Relaxed surfaces of Ru20GaIn4Sc15 (P1)

Miller indices refer to the conventional cell with roughly a = 10.6 Å, b = 10.6 Å, c = 6.4 Å, alpha = 72.5°, beta = 72.5°, gamma = 84.8°. A slab's termination, or an adsorbate's site, needn't be the most stable one. Unless it was free, the lattice is the bulk crystal's, which may come from another functional.

A (001) slab (2 Ga, 8 In, 40 Ru and 30 Sc atoms, net moment 2.7 μB), relaxed in r2SCAN with the first 28 atoms held:
80
Lattice="10.5568 0 0 0.943 10.5274 0 0 0 26.5932" pbc="T T F"
Ru 6.224 2.792 11.523
Ru 1.409 8.146 11.49
In 6.723 8.066 11.543
Sc 0.942 2.916 11.603
Ru 9.163 1.539 12.061
Ru 4.3 6.819 12.122
Sc 9.589 6.845 12.117
Sc 3.866 1.576 12.191
Ru 1.414 0.358 12.547
Sc 6.726 0.354 12.705
In 1.894 5.639 12.717
Ru 7.196 5.617 12.705
Sc 10.527 9.653 13.207
Sc 4.801 4.379 13.29
Ru 10.061 4.406 13.303
Ru 5.255 9.64 13.299
Sc 2.879 8.382 13.834
Ru 2.387 3.136 13.886
In 7.679 3.128 13.862
Ru 8.184 8.437 13.926
Sc 10.533 1.968 14.432
Sc 5.744 7.185 14.445
Ru 5.299 1.918 14.466
Ru 10.991 7.3 14.529
In 2.849 0.686 15.018
Sc 8.613 5.922 15.013
Ru 3.351 5.957 15.032
Ru 8.232 0.595 15.083
Sc 6.631 6.033 7.589
Ru 6.271 0.756 7.73
Sc 4.922 10.067 8.003
In 9.494 4.715 8.1
Ru 4.434 5.012 8.254
Ru 10.584 10.493 8.293
Ru 7.06 3.692 8.638
Sc 1.885 3.816 8.655
Sc 7.707 8.989 8.664
Ru 2.27 9.169 8.809
Ru 5.246 7.697 9.132
Sc 10.595 7.676 9.13
Ru 10.163 2.33 9.213
In 4.662 2.393 9.173
Ga 1.953 1.093 9.532
Sc 7.658 1.271 9.749
Ru 8.18 6.511 9.682
Sc 2.904 6.55 9.842
Ru 0.493 5.295 10.291
Ru 6.248 10.493 10.346
Sc 5.768 5.278 10.446
Ru 11.408 10.455 10.587
Ru 3.338 4.05 10.92
Ru 9.177 9.301 10.871
Sc 8.606 4.035 10.953
Sc 3.905 9.279 10.953
Sc 0.946 4.77 15.569
Ru 6.243 4.769 15.643
Sc 6.666 9.987 15.584
Ga 1.322 9.874 15.732
Sc 3.858 3.474 16.095
Ru 9.543 8.768 16.127
Ru 9.105 3.515 16.238
Ru 4.284 8.766 16.351
Sc 6.777 2.309 16.495
Ru 7.286 7.598 16.849
Ru 1.409 2.445 16.881
Sc 1.985 7.355 16.973
Ru 10.036 6.342 17.344
Ru 4.511 1.092 17.432
Sc 9.524 1.149 17.469
In 4.766 6.195 17.476
Sc 2.058 0.139 17.917
Ru 2.356 4.619 17.86
Sc 7.605 5.05 17.935
Ru 8.008 10.523 17.909
Ru 11.088 9.23 18.121
Ru 5.258 3.384 18.411
Sc 5.807 9.076 18.425
In 10.343 3.954 18.675
Ru 7.443 2.354 18.923
Sc 8.945 8.095 18.882

A (001) slab (2 Ga, 8 In, 40 Ru and 30 Sc atoms, net moment 2.3 μB), relaxed in r2SCAN with the first 30 atoms held:
80
Lattice="10.5568 0 0 0.943 10.5274 0 0 0 27.6726" pbc="T T F"
Sc 3.866 1.576 11.555
Ru 1.414 0.358 11.912
Sc 6.726 0.354 12.07
In 1.894 5.639 12.081
Ru 7.196 5.617 12.07
Sc 10.527 9.653 12.572
Sc 4.801 4.379 12.655
Ru 10.061 4.406 12.667
Ru 5.255 9.64 12.663
In 7.679 3.128 13.227
Sc 2.879 8.382 13.198
Ru 2.387 3.136 13.25
Ru 8.184 8.437 13.29
Ru 5.299 1.918 13.83
Sc 10.533 1.968 13.797
Sc 5.744 7.185 13.81
Ru 10.991 7.3 13.893
Ru 8.232 0.595 14.447
In 2.849 0.686 14.382
Sc 8.613 5.922 14.378
Ru 3.351 5.957 14.396
Sc 0.954 4.73 14.99
Ru 6.242 4.745 14.988
Sc 6.662 10.031 14.971
Ga 1.214 9.888 15.077
Sc 3.842 3.501 15.572
Ru 9.114 3.517 15.568
Ru 9.468 8.718 15.559
Ru 4.305 8.769 15.573
Ru 7.263 7.593 16.113
Ru 10.063 10.513 7.912
Sc 7.424 8.923 8.205
Ru 2.395 8.903 8.309
Sc 10.594 7.768 8.522
Ru 4.94 7.67 8.7
Ru 10.193 2.112 8.751
Ga 2.471 1.358 9.113
Sc 7.399 1.443 9.125
Sc 2.765 6.249 9.237
Ru 8.285 6.618 9.177
Ru 5.136 0.167 9.695
Ru 10.813 5.297 9.704
Sc 5.834 5.389 9.682
Ru 1.11 10.421 9.829
Ru 3.495 3.712 10.19
Ru 9.184 9.423 10.195
Sc 8.63 4.045 10.404
Sc 3.884 9.236 10.351
Sc 0.98 2.936 10.934
Ru 6.159 2.883 10.855
Ru 1.407 8.048 10.869
In 6.709 8.11 10.918
Ru 9.139 1.548 11.365
Ru 4.301 6.787 11.445
Sc 9.57 6.874 11.508
Ru 1.422 2.317 16.149
Sc 6.701 2.261 16.129
Sc 1.97 7.45 16.156
Ru 4.311 1.045 16.717
Sc 9.573 1.161 16.756
In 4.829 6.3 16.823
Ru 10.061 6.349 16.768
Sc 7.628 4.989 17.266
Ru 2.379 5.1 17.348
Ru 8.163 10.316 17.321
Sc 2.874 10.398 17.299
Ru 5.27 3.771 17.823
Ru 10.987 9.123 17.81
Sc 5.638 9.195 17.89
In 10.508 3.898 18.007
Sc 8.713 7.961 18.27
Ru 8.097 2.528 18.429
Ru 3.214 7.891 18.441
Sc 2.864 2.658 18.463
Ru 0.435 1.347 18.993
Sc 1.118 6.677 18.981
In 5.729 1.383 19.121
Ru 3.256 0.26 19.422
Sc 8.736 0.332 19.531
In 1.906 9.486 20.158
